Relaxed structures from a DFT study of Fe in place of Al at the 180° domain wall on (21-30) in wurtzite AlN

They can include metastable forms and reference structures, such as a clean host or a free molecule. Learned potentials proposed many of the starting structures, and made any amorphous part.

The defect with the wall at one place (Al107FeN108, net moment 5 μB), relaxed in r2SCAN+rVV10:
216
Lattice="9.9454 0 0 0 8.2116 0 -0.0002 2.931 27.5021" pbc="T T T"
N 2.641 0.24 0.373
N 7.614 0.24 0.373
Al 4.556 0.252 0.379
Al 9.528 0.252 0.379
N 0.154 1.984 0.713
Al 2.069 1.971 0.716
N 5.127 1.984 0.713
Al 7.042 1.971 0.716
N 2.638 5.527 1.395
Al 4.558 5.529 1.404
N 7.61 5.527 1.396
Al 9.53 5.529 1.403
N 0.168 7.279 1.708
Al 2.054 7.273 1.7
N 5.14 7.279 1.709
Al 7.027 7.273 1.7
N 2.651 2.59 2.387
Al 4.542 2.588 2.383
N 7.624 2.59 2.387
Al 9.514 2.588 2.382
N 0.166 4.341 2.725
Al 2.057 4.346 2.72
N 5.138 4.341 2.727
Al 7.029 4.346 2.72
N 2.647 7.866 3.398
Al 4.544 7.868 3.404
N 7.62 7.866 3.398
Al 9.516 7.868 3.402
N 0.161 1.414 3.738
Al 2.059 1.412 3.74
N 5.134 1.415 3.74
Al 7.032 1.412 3.74
N 2.648 4.93 4.417
Al 4.544 4.93 4.42
N 7.62 4.93 4.417
Al 9.517 4.931 4.417
N 0.161 6.691 4.75
Al 2.06 6.691 4.75
N 5.134 6.691 4.753
Al 7.033 6.691 4.751
N 2.648 1.999 5.432
Al 4.546 1.999 5.433
N 7.62 1.999 5.433
Al 9.518 1.999 5.43
N 0.162 3.758 5.767
Al 2.06 3.759 5.77
N 5.134 3.758 5.773
Al 7.031 3.759 5.771
N 2.648 7.277 6.445
Al 4.546 7.277 6.447
N 7.62 7.277 6.445
Al 9.519 7.277 6.444
N 0.162 0.824 6.782
Al 2.059 0.825 6.785
N 5.134 0.825 6.786
Al 7.032 0.825 6.786
N 2.649 4.345 7.463
Al 4.547 4.344 7.467
N 7.62 4.345 7.465
Al 9.518 4.345 7.458
N 0.162 6.104 7.796
Al 2.059 6.104 7.796
N 5.134 6.105 7.801
Al 7.03 6.105 7.797
N 2.648 1.409 8.478
Al 4.545 1.411 8.479
N 7.621 1.409 8.479
Al 9.519 1.411 8.474
N 0.161 3.171 8.806
Al 2.058 3.168 8.812
N 5.135 3.169 8.821
Al 7.03 3.167 8.815
N 2.653 6.692 9.49
Al 4.544 6.689 9.499
N 7.624 6.693 9.492
Al 9.516 6.686 9.491
N 0.166 8.438 9.821
Al 2.056 8.445 9.834
N 5.138 8.445 9.833
Al 7.028 8.448 9.836
N 2.658 3.758 10.505
Al 4.544 3.763 10.52
N 7.627 3.757 10.511
Al 9.513 3.77 10.498
N 0.153 5.511 10.821
Al 2.074 5.505 10.816
N 5.123 5.51 10.826
Al 7.043 5.508 10.818
N 2.644 9.046 11.504
Al 4.559 9.063 11.506
N 7.613 9.051 11.507
Al 9.527 9.052 11.491
N 0.172 2.566 11.783
Al 2.078 2.568 11.832
N 5.131 2.584 11.849
Al 7.045 2.573 11.847
Al 0.257 6.129 12.597
N 2.17 6.106 12.597
Al 5.227 6.119 12.604
N 7.139 6.108 12.597
Al 2.742 7.837 12.942
Al 7.715 7.838 12.944
N 4.656 7.85 12.941
N 9.632 7.859 12.936
Fe 0.222 3.178 13.631
N 2.231 3.171 13.607
Al 5.216 3.181 13.632
N 7.146 3.179 13.628
Al 2.759 4.933 13.928
N 4.647 4.937 13.939
Al 7.717 4.933 13.933
N 9.597 5 13.951
Al 0.269 8.436 14.618
N 2.159 8.449 14.617
Al 5.24 8.448 14.614
N 7.129 8.447 14.617
N 9.597 1.947 15.014
Al 2.756 1.99 14.957
N 4.649 1.991 14.962
Al 7.713 1.993 14.96
Al 0.269 5.522 15.647
N 2.165 5.515 15.629
Al 5.237 5.521 15.638
N 7.131 5.518 15.636
Al 2.751 7.274 15.975
N 4.647 7.278 15.974
Al 7.726 7.275 15.975
N 9.623 7.274 15.984
Al 0.267 2.579 16.669
N 2.163 2.58 16.65
Al 5.237 2.582 16.657
N 7.13 2.583 16.657
Al 2.75 4.342 16.985
N 4.647 4.343 16.987
Al 7.721 4.343 16.987
N 9.621 4.34 16.99
Al 0.264 7.865 17.672
N 2.162 7.862 17.667
Al 5.237 7.863 17.666
N 7.135 7.864 17.667
Al 2.751 9.621 18.007
N 4.648 9.621 18.008
Al 7.724 9.623 18.008
N 9.621 9.621 18.021
Al 0.264 4.93 18.684
N 2.162 4.929 18.68
Al 5.237 4.93 18.681
N 7.135 4.93 18.681
Al 2.751 6.688 19.02
N 4.649 6.689 19.02
Al 7.723 6.689 19.021
N 9.621 6.688 19.023
Al 0.265 10.209 19.707
N 2.163 10.209 19.701
Al 5.237 10.208 19.7
N 7.134 10.209 19.701
Al 2.751 3.757 20.035
N 4.649 3.757 20.035
Al 7.723 3.757 20.035
N 9.621 3.757 20.038
Al 0.264 7.276 20.715
N 2.163 7.276 20.713
Al 5.237 7.276 20.713
N 7.135 7.276 20.714
Al 2.752 9.035 21.053
N 4.649 9.035 21.054
Al 7.724 9.035 21.054
N 9.621 9.034 21.058
Al 0.265 4.343 21.73
N 2.162 4.343 21.727
Al 5.237 4.343 21.728
N 7.135 4.343 21.728
Al 2.751 6.102 22.067
N 4.649 6.102 22.067
Al 7.724 6.102 22.067
N 9.621 6.102 22.069
N 2.163 9.622 22.747
Al 5.236 9.622 22.748
N 7.135 9.622 22.748
Al 0.264 9.621 22.75
Al 2.752 3.171 23.079
N 4.649 3.171 23.082
Al 7.725 3.171 23.079
N 9.622 3.171 23.083
Al 0.265 6.689 23.76
N 2.163 6.687 23.76
Al 5.238 6.689 23.759
N 7.136 6.687 23.76
Al 2.753 8.444 24.096
N 4.65 8.447 24.101
Al 7.726 8.445 24.096
N 9.622 8.446 24.102
Al 0.267 3.755 24.779
N 2.159 3.76 24.772
Al 5.24 3.755 24.779
N 7.131 3.76 24.773
Al 2.755 5.513 25.117
N 4.645 5.511 25.112
Al 7.728 5.513 25.117
N 9.618 5.511 25.113
Al 0.27 9.04 25.799
N 2.156 9.034 25.79
Al 5.242 9.04 25.799
N 7.129 9.034 25.791
Al 2.739 10.784 26.096
N 4.659 10.786 26.104
Al 7.712 10.784 26.096
N 9.632 10.786 26.104
Al 0.255 6.13 26.783
N 2.17 6.118 26.786
Al 5.227 6.13 26.783
N 7.143 6.117 26.786
Al 2.741 7.849 27.12
Al 7.713 7.849 27.12
N 4.656 7.861 27.126
N 9.628 7.861 27.126

The defect with the wall at one place (Al107FeN108, net moment 5 μB), relaxed in r2SCAN+rVV10:
216
Lattice="9.9454 0 0 0 8.2116 0 -0.0002 2.931 27.5021" pbc="T T T"
N 2.641 0.241 0.373
N 7.614 0.241 0.373
Al 4.556 0.252 0.379
Al 9.528 0.253 0.379
N 0.154 1.984 0.713
Al 2.069 1.971 0.716
N 5.127 1.984 0.714
Al 7.042 1.971 0.716
N 2.638 5.527 1.395
Al 4.557 5.53 1.403
N 7.61 5.527 1.395
Al 9.53 5.53 1.402
N 0.168 7.279 1.709
Al 2.054 7.273 1.7
N 5.14 7.279 1.709
Al 7.027 7.273 1.7
N 2.651 2.59 2.387
Al 4.542 2.588 2.383
N 7.624 2.59 2.387
Al 9.514 2.588 2.382
N 0.165 4.342 2.725
Al 2.057 4.346 2.719
N 5.138 4.342 2.727
Al 7.029 4.346 2.72
N 2.647 7.866 3.398
Al 4.543 7.869 3.404
N 7.619 7.866 3.398
Al 9.516 7.869 3.402
N 0.161 1.415 3.738
Al 2.059 1.412 3.74
N 5.133 1.415 3.74
Al 7.031 1.412 3.74
N 2.647 4.931 4.416
Al 4.544 4.931 4.419
N 7.62 4.931 4.416
Al 9.516 4.931 4.416
N 0.161 6.691 4.751
Al 2.06 6.692 4.751
N 5.133 6.691 4.753
Al 7.032 6.692 4.752
N 2.647 1.999 5.432
Al 4.545 1.999 5.433
N 7.62 1.999 5.433
Al 9.518 1.999 5.431
N 0.161 3.758 5.765
Al 2.059 3.759 5.768
N 5.134 3.758 5.771
Al 7.031 3.759 5.769
N 2.647 7.278 6.446
Al 4.545 7.278 6.447
N 7.62 7.278 6.446
Al 9.518 7.278 6.444
N 0.161 0.825 6.784
Al 2.059 0.826 6.786
N 5.133 0.826 6.787
Al 7.031 0.826 6.786
N 2.648 4.345 7.46
Al 4.545 4.344 7.463
N 7.619 4.345 7.461
Al 9.516 4.345 7.454
N 0.161 6.102 7.795
Al 2.059 6.103 7.8
N 5.133 6.104 7.801
Al 7.03 6.104 7.799
N 2.647 1.412 8.48
Al 4.546 1.412 8.482
N 7.62 1.412 8.481
Al 9.52 1.412 8.478
N 0.161 3.175 8.802
Al 2.057 3.173 8.811
N 5.134 3.173 8.817
Al 7.03 3.172 8.813
N 2.647 6.687 9.494
Al 4.544 6.691 9.493
N 7.619 6.688 9.493
Al 9.516 6.688 9.486
N 0.16 8.441 9.825
Al 2.057 8.445 9.829
N 5.133 8.449 9.836
Al 7.029 8.447 9.83
N 2.654 3.764 10.503
Al 4.545 3.757 10.515
N 7.624 3.762 10.508
Al 9.514 3.765 10.493
N 0.163 5.516 10.845
N 5.136 5.514 10.848
Al 7.025 5.516 10.85
Al 2.055 5.515 10.854
N 2.657 9.031 11.524
Al 4.543 9.042 11.536
N 7.626 9.036 11.527
Al 9.512 9.03 11.521
N 0.168 2.558 11.773
Al 2.079 2.571 11.823
N 5.127 2.577 11.842
Al 7.046 2.576 11.837
N 2.64 6.118 12.524
Al 4.557 6.133 12.522
N 7.605 6.12 12.519
Al 9.52 6.146 12.512
N 0.155 7.871 12.862
Al 2.07 7.852 12.858
N 5.125 7.864 12.866
Al 7.039 7.853 12.86
Fe 0.222 3.178 13.62
N 2.227 3.164 13.6
Al 5.219 3.183 13.623
N 7.143 3.173 13.621
Al 2.744 4.909 13.96
N 4.662 4.922 13.958
Al 7.706 4.912 13.961
N 9.619 4.981 13.972
N 2.174 8.451 14.64
Al 5.224 8.456 14.65
N 7.142 8.451 14.641
Al 0.254 8.443 14.654
Al 2.759 1.984 14.951
N 4.647 1.995 14.96
Al 7.717 1.987 14.955
N 9.595 1.951 15.014
Al 0.274 5.521 15.647
N 2.163 5.517 15.636
Al 5.241 5.519 15.632
N 7.13 5.52 15.638
Al 2.754 7.275 15.971
N 4.644 7.272 15.977
Al 7.728 7.276 15.97
N 9.62 7.268 15.989
N 2.165 2.582 16.648
Al 0.269 2.583 16.669
Al 5.238 2.587 16.656
N 7.132 2.585 16.653
Al 2.753 4.341 16.99
N 4.649 4.345 16.989
Al 7.724 4.342 16.99
N 9.622 4.342 16.993
Al 0.266 7.863 17.676
N 2.163 7.86 17.668
Al 5.24 7.861 17.67
N 7.136 7.862 17.667
Al 2.751 9.62 18.005
N 4.649 9.62 18.005
Al 7.724 9.622 18.005
N 9.623 9.62 18.019
Al 0.265 4.929 18.686
N 2.163 4.929 18.682
Al 5.239 4.93 18.682
N 7.136 4.93 18.683
Al 2.752 6.689 19.021
N 4.65 6.689 19.022
Al 7.724 6.69 19.021
N 9.622 6.688 19.026
Al 0.266 10.208 19.706
N 2.164 10.208 19.699
Al 5.238 10.208 19.699
N 7.135 10.208 19.7
Al 2.752 3.756 20.036
N 4.65 3.756 20.035
Al 7.724 3.756 20.036
N 9.622 3.756 20.039
Al 0.265 7.275 20.717
N 2.163 7.276 20.715
Al 5.238 7.276 20.715
N 7.136 7.276 20.715
Al 2.752 9.035 21.053
N 4.65 9.035 21.053
Al 7.724 9.035 21.053
N 9.622 9.034 21.058
Al 0.265 4.343 21.731
N 2.163 4.343 21.728
Al 5.238 4.342 21.729
N 7.136 4.343 21.728
Al 2.752 6.102 22.068
N 4.649 6.101 22.067
Al 7.724 6.102 22.068
N 9.622 6.101 22.069
N 2.164 9.622 22.747
Al 5.237 9.621 22.748
N 7.136 9.622 22.747
Al 0.264 9.621 22.75
Al 2.753 3.171 23.08
N 4.649 3.171 23.082
Al 7.726 3.171 23.08
N 9.622 3.171 23.084
Al 0.266 6.689 23.76
N 2.163 6.686 23.76
Al 5.238 6.689 23.759
N 7.136 6.686 23.76
Al 2.754 8.445 24.096
N 4.65 8.447 24.101
Al 7.726 8.445 24.096
N 9.623 8.446 24.102
Al 0.267 3.755 24.78
N 2.159 3.76 24.773
Al 5.24 3.755 24.779
N 7.131 3.76 24.773
Al 2.755 5.513 25.117
N 4.646 5.511 25.112
Al 7.728 5.513 25.117
N 9.618 5.511 25.113
Al 0.27 9.04 25.799
N 2.156 9.034 25.79
Al 5.243 9.04 25.799
N 7.129 9.034 25.79
Al 2.74 10.783 26.096
N 4.66 10.786 26.104
Al 7.712 10.783 26.096
N 9.632 10.786 26.104
Al 0.255 6.13 26.784
N 2.17 6.117 26.786
Al 5.228 6.13 26.784
N 7.143 6.117 26.786
Al 2.741 7.849 27.12
Al 7.714 7.849 27.12
N 4.656 7.861 27.126
N 9.628 7.861 27.126

The defect with the wall at one place (Al107FeN108, net moment 5 μB), relaxed in r2SCAN+rVV10:
216
Lattice="9.9454 0 0 0 8.2116 0 -0.0002 2.931 27.5021" pbc="T T T"
N 2.645 0.24 0.375
N 7.618 0.24 0.375
Al 4.56 0.252 0.381
Al 9.532 0.252 0.381
N 0.158 1.984 0.714
Al 2.073 1.971 0.717
N 5.131 1.984 0.715
Al 7.046 1.971 0.717
N 2.641 5.527 1.397
Al 4.561 5.53 1.405
N 7.614 5.527 1.397
Al 9.534 5.53 1.404
N 0.172 7.279 1.71
Al 2.058 7.272 1.702
N 5.144 7.279 1.711
Al 7.031 7.272 1.702
N 2.655 2.59 2.388
Al 4.545 2.588 2.384
N 7.628 2.59 2.388
Al 9.518 2.588 2.383
N 0.169 4.341 2.727
Al 2.061 4.346 2.721
N 5.142 4.341 2.728
Al 7.033 4.346 2.721
N 2.651 7.866 3.4
Al 4.547 7.868 3.405
N 7.623 7.866 3.4
Al 9.52 7.868 3.405
N 0.165 1.415 3.739
Al 2.062 1.412 3.741
N 5.137 1.415 3.741
Al 7.035 1.412 3.741
N 2.651 4.931 4.418
Al 4.548 4.931 4.421
N 7.624 4.931 4.418
Al 9.52 4.931 4.419
N 0.165 6.691 4.753
Al 2.064 6.691 4.753
N 5.137 6.691 4.755
Al 7.036 6.691 4.753
N 2.651 2 5.433
Al 4.549 1.999 5.434
N 7.624 1.999 5.433
Al 9.522 1.999 5.432
N 0.165 3.758 5.768
Al 2.063 3.759 5.771
N 5.137 3.758 5.772
Al 7.035 3.759 5.771
N 2.651 7.278 6.448
Al 4.549 7.277 6.449
N 7.623 7.277 6.448
Al 9.522 7.278 6.447
N 0.165 0.825 6.784
Al 2.062 0.825 6.786
N 5.137 0.825 6.787
Al 7.035 0.825 6.786
N 2.652 4.345 7.463
Al 4.549 4.345 7.465
N 7.623 4.345 7.464
Al 9.521 4.345 7.457
N 0.165 6.103 7.799
Al 2.063 6.104 7.802
N 5.137 6.104 7.804
Al 7.034 6.104 7.802
N 2.651 1.413 8.479
Al 4.548 1.411 8.48
N 7.624 1.411 8.479
Al 9.523 1.411 8.477
N 0.164 3.173 8.805
Al 2.062 3.172 8.817
N 5.138 3.171 8.817
Al 7.035 3.17 8.817
N 2.651 6.691 9.497
Al 4.55 6.69 9.498
N 7.623 6.688 9.497
Al 9.522 6.687 9.492
N 0.164 8.443 9.824
Al 7.034 8.449 9.829
Al 2.061 8.45 9.831
N 5.138 8.451 9.833
N 2.656 3.76 10.507
Al 4.55 3.76 10.509
N 7.622 3.755 10.512
Al 9.519 3.763 10.495
Al 2.062 5.515 10.848
Al 7.032 5.513 10.848
N 0.164 5.517 10.851
N 5.137 5.517 10.854
N 2.66 9.036 11.524
Al 4.549 9.033 11.531
N 7.626 9.037 11.524
Al 9.517 9.027 11.519
N 0.189 2.56 11.794
Al 2.071 2.582 11.861
N 5.137 2.58 11.863
Al 7.028 2.577 11.865
N 2.659 6.106 12.543
N 7.628 6.102 12.545
Al 9.513 6.12 12.544
Al 4.545 6.111 12.553
N 0.152 7.864 12.856
Al 2.073 7.855 12.85
N 5.128 7.857 12.861
Al 7.047 7.853 12.853
N 2.642 3.188 13.54
Al 4.567 3.198 13.541
Fe 9.566 3.193 13.541
N 7.559 3.172 13.556
Al 2.083 4.926 13.882
N 5.125 4.935 13.886
Al 7.043 4.923 13.882
N 0.17 4.996 13.898
Al 0.257 8.441 14.645
N 2.171 8.448 14.635
N 7.144 8.443 14.636
Al 5.23 8.462 14.641
N 9.616 1.94 15.031
Al 2.741 1.971 14.976
N 4.657 1.983 14.976
Al 7.71 1.962 14.987
Al 0.267 5.533 15.686
N 2.187 5.523 15.665
Al 5.227 5.528 15.668
N 7.148 5.523 15.66
Al 2.762 7.273 15.967
N 4.647 7.279 15.975
Al 7.733 7.268 15.968
N 9.619 7.272 15.988
Al 5.244 2.585 16.648
Al 0.274 2.583 16.671
N 2.163 2.586 16.654
N 7.133 2.587 16.658
Al 2.761 4.342 16.99
N 4.651 4.339 16.994
Al 7.73 4.343 16.986
N 9.623 4.338 16.998
Al 0.271 7.869 17.677
N 2.168 7.865 17.666
Al 5.245 7.867 17.67
N 7.141 7.864 17.666
Al 2.757 9.622 18.009
N 4.654 9.625 18.007
Al 7.729 9.622 18.011
N 9.626 9.623 18.024
Al 0.271 4.929 18.692
N 2.168 4.928 18.685
Al 5.245 4.929 18.687
N 7.141 4.928 18.684
Al 2.755 6.689 19.02
N 4.654 6.689 19.02
Al 7.728 6.689 19.02
N 9.627 6.689 19.024
Al 0.271 10.209 19.71
N 2.168 10.209 19.702
Al 5.242 10.209 19.701
N 7.139 10.209 19.703
Al 2.757 3.757 20.039
N 4.654 3.757 20.038
Al 7.728 3.757 20.038
N 9.626 3.756 20.042
Al 0.27 7.276 20.718
N 2.168 7.276 20.715
Al 5.242 7.276 20.714
N 7.14 7.276 20.715
Al 2.757 9.035 21.055
N 4.654 9.035 21.055
Al 7.728 9.035 21.055
N 9.626 9.034 21.06
Al 0.27 4.343 21.734
N 2.167 4.343 21.731
Al 5.242 4.343 21.731
N 7.14 4.343 21.731
Al 2.756 6.102 22.069
N 4.654 6.102 22.068
Al 7.729 6.102 22.069
N 9.626 6.102 22.07
N 2.168 9.622 22.749
Al 5.241 9.621 22.749
N 7.14 9.622 22.749
Al 0.269 9.621 22.752
Al 2.757 3.171 23.082
N 4.654 3.171 23.084
Al 7.73 3.171 23.082
N 9.626 3.171 23.086
Al 0.27 6.689 23.762
N 2.167 6.687 23.761
Al 5.242 6.689 23.76
N 7.14 6.687 23.761
Al 2.758 8.444 24.098
N 4.654 8.447 24.102
Al 7.73 8.445 24.098
N 9.627 8.446 24.104
Al 0.271 3.755 24.782
N 2.163 3.76 24.775
Al 5.244 3.755 24.781
N 7.135 3.76 24.774
Al 2.759 5.513 25.118
N 4.65 5.512 25.113
Al 7.732 5.513 25.118
N 9.622 5.511 25.114
Al 0.274 9.04 25.801
N 2.16 9.034 25.792
Al 5.247 9.04 25.8
N 7.133 9.034 25.792
Al 2.744 10.783 26.098
N 4.663 10.786 26.106
Al 7.716 10.784 26.098
N 9.636 10.786 26.106
Al 0.259 6.131 26.785
N 2.174 6.118 26.787
Al 5.231 6.13 26.785
N 7.147 6.117 26.787
Al 2.745 7.849 27.122
Al 7.717 7.849 27.122
N 4.66 7.861 27.127
N 9.632 7.861 27.127

The defect with the wall at one place (Al107FeN108, net moment 5 μB), relaxed in r2SCAN+rVV10:
216
Lattice="9.9454 0 0 0 8.2116 0 -0.0002 2.931 27.5021" pbc="T T T"
N 2.645 0.24 0.375
N 7.618 0.24 0.375
Al 4.559 0.252 0.381
Al 9.532 0.253 0.381
N 0.158 1.984 0.715
Al 2.073 1.971 0.718
N 5.13 1.984 0.715
Al 7.045 1.971 0.717
N 2.641 5.527 1.397
Al 4.561 5.529 1.405
N 7.613 5.527 1.397
Al 9.533 5.53 1.405
N 0.171 7.279 1.71
Al 2.058 7.272 1.702
N 5.144 7.279 1.711
Al 7.03 7.272 1.702
N 2.655 2.59 2.389
Al 4.545 2.588 2.384
N 7.627 2.59 2.389
Al 9.518 2.588 2.384
N 0.169 4.341 2.727
Al 2.06 4.346 2.722
N 5.141 4.341 2.729
Al 7.033 4.346 2.721
N 2.65 7.866 3.4
Al 4.546 7.868 3.405
N 7.622 7.866 3.4
Al 9.519 7.868 3.404
N 0.164 1.414 3.74
Al 2.062 1.412 3.742
N 5.137 1.415 3.741
Al 7.034 1.412 3.742
N 2.65 4.93 4.418
Al 4.547 4.93 4.421
N 7.623 4.93 4.418
Al 9.519 4.931 4.419
N 0.164 6.691 4.753
Al 2.063 6.691 4.753
N 5.136 6.691 4.755
Al 7.035 6.691 4.753
N 2.65 1.999 5.434
Al 4.548 1.999 5.434
N 7.623 1.999 5.434
Al 9.521 1.999 5.432
N 0.164 3.757 5.769
Al 2.062 3.758 5.772
N 5.136 3.758 5.773
Al 7.034 3.758 5.771
N 2.65 7.278 6.448
Al 4.547 7.277 6.449
N 7.622 7.277 6.447
Al 9.52 7.278 6.447
N 0.164 0.825 6.785
Al 2.061 0.825 6.788
N 5.136 0.825 6.788
Al 7.034 0.825 6.787
N 2.65 4.344 7.465
Al 4.547 4.344 7.465
N 7.622 4.344 7.463
Al 9.519 4.345 7.459
N 0.163 6.102 7.798
Al 2.061 6.104 7.801
N 5.136 6.104 7.802
Al 7.033 6.104 7.8
N 2.649 1.412 8.481
Al 4.547 1.411 8.481
N 7.622 1.411 8.48
Al 9.521 1.411 8.478
N 0.162 3.173 8.809
Al 2.06 3.172 8.819
N 5.136 3.171 8.819
Al 7.033 3.171 8.817
N 2.65 6.69 9.494
Al 4.547 6.689 9.495
N 7.622 6.688 9.494
Al 9.52 6.687 9.489
N 0.162 8.442 9.826
Al 2.06 8.448 9.835
N 5.136 8.448 9.834
Al 7.033 8.448 9.832
N 2.653 3.761 10.511
Al 4.548 3.759 10.513
N 7.62 3.757 10.512
Al 9.519 3.761 10.501
N 0.162 5.519 10.848
Al 2.06 5.518 10.848
Al 7.031 5.517 10.847
N 5.136 5.519 10.851
N 2.653 9.029 11.528
Al 4.547 9.033 11.527
N 7.62 9.033 11.526
Al 9.517 9.03 11.517
N 0.185 2.564 11.807
Al 2.072 2.579 11.86
N 5.126 2.581 11.866
Al 7.022 2.577 11.855
N 2.655 6.108 12.54
Al 4.544 6.105 12.548
N 7.624 6.107 12.541
Al 9.515 6.112 12.54
N 0.165 7.867 12.878
Al 2.056 7.861 12.888
N 5.141 7.86 12.884
Al 7.03 7.862 12.887
N 2.655 3.168 13.564
Al 4.548 3.175 13.572
N 7.563 3.167 13.56
Fe 9.522 3.173 13.571
Al 2.085 4.925 13.874
N 5.115 4.929 13.881
Al 7.036 4.928 13.869
N 0.169 4.982 13.888
N 2.646 8.458 14.559
Al 4.559 8.473 14.557
N 7.614 8.458 14.561
Al 9.529 8.461 14.559
Al 2.083 1.981 14.904
N 5.12 1.993 14.908
Al 7.036 1.975 14.902
N 0.174 1.953 14.951
Al 0.268 5.536 15.674
N 2.182 5.517 15.659
Al 5.228 5.53 15.661
N 7.143 5.515 15.651
Al 7.715 7.245 15.998
Al 2.748 7.25 15.998
N 4.663 7.264 15.995
N 9.628 7.259 16.003
Al 0.269 2.593 16.705
N 2.188 2.595 16.683
Al 5.227 2.595 16.687
N 7.149 2.589 16.676
Al 2.766 4.34 16.988
N 4.651 4.346 16.994
Al 7.735 4.335 16.978
N 9.623 4.343 16.994
Al 0.273 7.869 17.667
N 2.164 7.868 17.67
Al 5.247 7.866 17.666
N 7.137 7.867 17.67
Al 2.762 9.623 18.008
N 4.652 9.618 18.013
Al 7.731 9.623 18.004
N 9.623 9.619 18.022
Al 0.272 4.935 18.69
N 2.169 4.933 18.684
Al 5.248 4.935 18.687
N 7.144 4.931 18.679
Al 2.757 6.691 19.024
N 4.655 6.692 19.023
Al 7.731 6.689 19.023
N 9.628 6.693 19.024
Al 0.272 10.208 19.711
N 2.169 10.208 19.704
Al 5.245 10.208 19.706
N 7.141 10.208 19.702
Al 2.757 3.758 20.036
N 4.656 3.757 20.036
Al 7.729 3.757 20.034
N 9.628 3.757 20.038
Al 0.271 7.277 20.717
N 2.169 7.278 20.717
Al 5.244 7.277 20.716
N 7.141 7.277 20.715
Al 2.757 9.036 21.057
N 4.655 9.036 21.057
Al 7.729 9.036 21.055
N 9.627 9.035 21.06
Al 0.271 4.343 21.732
N 2.168 4.344 21.73
Al 5.243 4.343 21.73
N 7.141 4.344 21.728
Al 2.757 6.103 22.069
N 4.655 6.102 22.069
Al 7.729 6.102 22.069
N 9.627 6.102 22.07
N 7.141 9.623 22.749
Al 0.269 9.622 22.753
N 2.168 9.623 22.75
Al 5.242 9.622 22.751
Al 2.758 3.171 23.081
N 4.654 3.172 23.084
Al 7.73 3.171 23.081
N 9.627 3.172 23.084
Al 0.27 6.689 23.761
N 2.168 6.687 23.762
Al 5.243 6.689 23.761
N 7.141 6.687 23.761
Al 2.758 8.445 24.098
N 4.655 8.447 24.103
Al 7.731 8.445 24.098
N 9.627 8.447 24.104
Al 0.272 3.756 24.781
N 2.163 3.76 24.774
Al 5.245 3.756 24.781
N 7.136 3.76 24.774
Al 2.76 5.514 25.119
N 4.65 5.512 25.114
Al 7.732 5.513 25.119
N 9.623 5.512 25.114
Al 0.274 9.041 25.802
N 2.161 9.034 25.792
Al 5.247 9.041 25.801
N 7.133 9.034 25.792
Al 2.744 10.784 26.098
N 4.664 10.787 26.105
Al 7.716 10.784 26.097
N 9.636 10.787 26.105
Al 0.259 6.131 26.785
N 2.174 6.118 26.788
Al 5.232 6.131 26.785
N 7.147 6.117 26.788
Al 2.745 7.849 27.122
Al 7.718 7.849 27.122
N 4.66 7.861 27.128
N 9.632 7.861 27.128
